Relaxed point defects in TaPt2 (Immm)

Each is one defect in a periodic cell, named by the atoms that it adds and removes. Nearby atoms may have rearranged, and its site needn't be the most stable one. Unless it was free, the lattice is the bulk crystal's, which may come from another functional.

One Ta vacancy (Pt32Ta15), relaxed in r2SCAN:
47
Lattice="-5.6667 7.8395 0 -5.6667 -7.8395 0 5.6667 0 8.533" pbc="T T T"
Ta -5.667 -3.879 0
Ta -2.833 -3.92 0
Ta -8.747 0 0
Ta -5.667 0 0
Ta -2.587 0 0
Ta -5.667 3.879 0
Ta -2.833 3.92 0
Pt -4.283 -5.87 1.39
Pt -1.383 -1.97 1.39
Pt -7.105 -1.915 1.387
Pt -4.228 -1.915 1.387
Pt -7.105 1.915 1.387
Pt -4.228 1.915 1.387
Pt -1.383 1.97 1.39
Pt -4.283 5.87 1.39
Pt -5.667 -3.891 2.87
Pt -2.833 -3.92 2.864
Pt -8.557 0 2.863
Pt -5.667 0 2.86
Pt -2.777 0 2.863
Pt 0 0 2.893
Pt -5.667 3.891 2.87
Pt -2.833 3.92 2.864
Ta -4.251 -5.877 4.259
Ta -1.416 -5.877 4.274
Ta -4.251 -1.962 4.274
Ta -1.416 -1.962 4.259
Ta -4.251 1.962 4.274
Ta -1.416 1.962 4.259
Ta -4.251 5.877 4.259
Ta -1.416 5.877 4.274
Pt -5.667 0 5.64
Pt -2.833 -3.92 5.669
Pt 0 -3.891 5.663
Pt -2.89 0 5.67
Pt 0 0 5.673
Pt 2.89 0 5.67
Pt -2.833 3.92 5.669
Pt 0 3.891 5.663
Pt -1.383 -5.87 7.143
Pt -4.283 -1.97 7.143
Pt -1.439 -1.915 7.146
Pt 1.439 -1.915 7.146
Pt -1.439 1.915 7.146
Pt 1.439 1.915 7.146
Pt -4.283 1.97 7.143
Pt -1.383 5.87 7.143
